Relaxed surfaces of SSeBe2 (I-42d)

Miller indices refer to the conventional cell with roughly a = 5.0 Å, c = 10.0 Å. A slab's termination, or an adsorbate's site, needn't be the most stable one. Unless it was free, the lattice is the bulk crystal's, which may come from another functional.

A (110) slab (12 Be, 6 S and 6 Se atoms), relaxed in r2SCAN+rVV10:
24
Lattice="6.1244 0 0 -2.0378 5.7755 0 0 0 22.8718" pbc="T T F"
Se 3.078 0 6.842
S 5.082 2.894 6.958
Be 3.294 2.066 7.438
Be -0.812 4.846 7.377
Be -0.016 2.25 8.66
Se 6.067 0.042 8.801
S 1.987 2.926 8.769
Be 1.942 5.053 8.756
S 3.014 0.032 10.52
Be 2.974 2.151 10.5
Se 5.062 2.92 10.547
Be -1.033 5.143 10.648
Be 2.029 5.143 12.224
Se 2 2.92 12.325
S 6.077 0.032 12.351
Be -0.088 2.151 12.372
Se 3.005 0.042 14.071
S 5.05 2.926 14.103
Be -1.12 5.053 14.116
Be 3.046 2.25 14.211
Be 0.232 2.066 15.434
Be 2.25 4.846 15.495
S 2.02 2.894 15.914
Se 0.016 0 16.03

A (102) slab (24 Be, 12 S and 12 Se atoms), relaxed in r2SCAN+rVV10:
48
Lattice="5.0028 0 0 0 14.1454 0 0 0 22.8688" pbc="T T F"
Se 2.513 1.763 6.828
Se 2.487 12.344 6.848
S 2.503 5.341 6.955
S 2.479 8.848 6.974
Be 1.548 3.609 7.35
Be 1.586 7.083 7.406
Be 1.448 14.141 7.412
Be 1.49 10.542 7.467
Be 3.679 1.699 8.734
Be 3.604 5.315 8.73
Be 3.678 8.91 8.683
Be 3.754 12.366 8.689
Se 4.934 3.534 8.764
Se 4.932 7.084 8.785
S 4.933 10.611 8.801
S 4.934 14.134 8.784
Be 1.182 0.06 10.51
S 2.446 1.762 10.504
Be 1.279 3.53 10.549
S 2.445 5.303 10.537
Se 2.446 12.376 10.527
Be 1.19 7.011 10.634
Se 2.446 8.845 10.563
Be 1.093 10.613 10.595
Be 3.691 5.362 12.234
Be 3.594 1.76 12.274
Se 4.947 3.528 12.306
S 4.947 7.07 12.332
Be 3.78 8.843 12.32
Se 4.948 14.143 12.341
S 4.947 10.612 12.365
Be 3.683 12.314 12.359
S 2.431 1.762 14.067
Se 2.43 5.289 14.084
Be 1.103 7.058 14.139
Se 2.432 8.84 14.105
Be 1.178 10.674 14.135
S 2.433 12.385 14.084
Be 1.253 0.008 14.18
Be 1.177 3.464 14.186
Be 3.991 1.832 15.402
Be 4.088 5.291 15.462
Be 4.049 8.764 15.519
Be 3.95 12.378 15.457
S 4.98 3.525 15.895
S 0.002 7.032 15.914
Se 4.989 0.029 16.021
Se 0.011 10.611 16.041
